Relaxed structures: Mo(110) on TaC(110) (rock salt structure)

The metal film is strained to fit the substrate, and the learned potential PET-MAD placed it. DFT then relaxed the substrate's upper half and the film's two nearest planes, with the rest of the film rigid.

The substrate's slab alone (18 C and 18 Ta atoms), relaxed in r2SCAN+rVV10:
36
Lattice="3.1496 4.4543 0 -6.2993 4.4543 0 0 0 27.7355" pbc="T T F"
C -3.149 2.229 5.5
C 0 2.229 5.5
C -3.149 6.683 5.5
Ta 0 0.002 5.689
Ta -3.149 4.457 5.689
Ta 0 4.457 5.689
Ta -1.574 2.229 6.974
Ta 1.575 2.229 6.974
Ta -1.574 6.683 6.974
C -4.724 4.456 7.067
C -1.574 4.456 7.067
C 1.575 4.456 7.067
Ta 0 0 8.652
C -3.15 2.227 8.652
C 0 2.227 8.652
Ta -3.15 4.454 8.652
Ta 0 4.454 8.652
C -3.15 6.681 8.652
C -4.724 4.454 10.23
C -1.575 4.454 10.23
C 1.575 4.454 10.23
Ta -1.575 2.226 10.257
Ta 1.575 2.226 10.257
Ta -1.575 6.681 10.257
C -3.15 2.227 11.827
C 0 2.227 11.827
C -3.15 6.681 11.827
Ta 0 0 11.916
Ta -3.15 4.454 11.916
Ta 0 4.454 11.916
Ta -1.575 2.227 13.205
Ta 1.575 2.227 13.205
Ta -1.575 6.682 13.205
C -4.725 4.454 13.391
C -1.575 4.454 13.391
C 1.575 4.454 13.391

The strained film alone (24 Mo atoms), relaxed in r2SCAN+rVV10:
24
Lattice="3.1496 4.4543 0 -6.2993 4.4543 0 0 0 27.7355" pbc="T T F"
Mo 1.013 2.482 15.673
Mo -1.612 3.224 15.673
Mo -4.237 3.967 15.673
Mo 2.588 4.709 15.673
Mo -0.037 5.451 15.673
Mo -2.662 6.194 15.673
Mo -1.091 1.748 17.798
Mo 0.484 3.975 17.798
Mo -2.14 4.717 17.798
Mo -4.765 5.46 17.798
Mo -0.566 6.945 17.798
Mo -3.19 7.687 17.798
Mo 1.011 2.492 20.02
Mo -1.613 3.234 20.02
Mo -4.238 3.976 20.02
Mo 2.586 4.719 20.02
Mo -0.039 5.461 20.02
Mo -2.663 6.203 20.02
Mo -1.088 1.749 22.243
Mo 0.486 3.976 22.243
Mo -2.138 4.719 22.243
Mo -4.763 5.461 22.243
Mo -0.564 6.946 22.243
Mo -3.188 7.688 22.243
